Relaxed point defects in Mg3As14Ga12 (P3m1)

Each is one defect in a periodic cell, named by the atoms that it adds and removes. Nearby atoms may have rearranged, and its site needn't be the most stable one. Unless it was free, the lattice is the bulk crystal's, which may come from another functional.

One interstitial H atom (As42Ga36HMg9), relaxed in r2SCAN with the lattice free:
88
Lattice="0.0003 -6.9576 0.0403 6.0476 -3.479 0.0205 0.0028 -0.2669 46.7023" pbc="T T T"
Mg 0.006 -0.327 0.006
As 0.005 -4.662 0.709
As 3.989 -4.732 1.612
As 2.068 -1.254 1.591
Mg 0.005 -2.705 2.326
Mg 1.643 -5.736 2.446
Mg 4.415 -9.215 2.467
H 0.006 -6.22 3.373
Mg 4.195 -4.733 4.314
Mg 1.862 -1.254 4.293
Mg 0.005 -5.306 5.061
As 0.005 -2.759 5.075
As 2.362 -6.003 5.404
As 3.695 -2.524 5.383
Ga 0.006 -2.563 7.587
Ga 2.077 -6.029 7.791
Ga 3.982 -2.551 7.77
As 0.005 -0.241 8.463
As 4.08 -7.185 8.603
As 1.979 -3.706 8.582
Ga 0.005 -0.244 10.94
Ga 4.062 -7.181 11.046
Ga 1.996 -3.701 11.025
As 0.005 -4.883 11.837
As 4.034 -4.85 11.818
As 2.023 -1.371 11.797
Ga 0.005 -4.857 14.287
Ga 4.039 -4.84 14.274
Ga 2.018 -1.361 14.253
As 2.026 -5.997 15.099
As 0.004 -2.522 15.068
As 4.031 -2.518 15.079
Ga 0.004 -2.505 17.525
Ga 4.033 -2.505 17.532
Ga 2.022 -5.984 17.552
As 2.018 -3.657 18.348
As 0.004 -0.179 18.324
As 4.037 -7.136 18.369
Ga 4.036 -7.121 20.823
Ga 2.018 -3.642 20.802
Ga 0.003 -0.164 20.78
As 0.003 -4.796 21.619
As 4.034 -4.795 21.619
As 2.019 -1.316 21.598
Ga 0.002 -4.78 24.074
Ga 4.034 -4.78 24.073
Ga 2.018 -1.301 24.053
As 4.033 -9.411 24.911
As 2.018 -5.932 24.891
As 0.002 -2.453 24.87
Ga 2.018 -5.917 27.345
Ga 0.001 -2.438 27.325
Ga 4.033 -9.396 27.365
As 2.017 -3.59 28.142
As 6.049 -10.547 28.183
As 4.033 -7.069 28.163
Ga 6.048 -10.531 30.637
Ga 4.033 -7.054 30.617
Ga 2.016 -3.575 30.597
As 2.016 -8.206 31.432
As 6.048 -8.206 31.438
As 4.032 -4.727 31.412
Ga 2.016 -8.19 33.886
Ga 6.048 -8.19 33.895
Ga 4.032 -4.711 33.866
As 4.029 -9.344 34.706
As 2.019 -5.865 34.686
As 6.048 -5.861 34.686
Ga 2.021 -5.85 37.141
Ga 6.047 -5.844 37.141
Ga 4.027 -9.329 37.161
As 2.006 -3.527 37.94
As 6.048 -10.468 37.975
As 4.041 -7.005 37.96
Ga 6.048 -10.434 40.429
Ga 4.056 -6.996 40.418
Ga 1.992 -3.517 40.397
As 2.014 -8.133 41.174
As 4.033 -4.654 41.154
As 6.048 -8.139 41.332
Ga 2.013 -8.167 43.6
Ga 4.037 -4.688 43.58
Ga 6.049 -8.176 43.842
As 3.933 -9.348 44.63
As 2.117 -5.87 44.609
As 6.048 -5.741 44.585
Mg 3.798 -7.215 46.63
Mg 2.266 -3.737 46.611
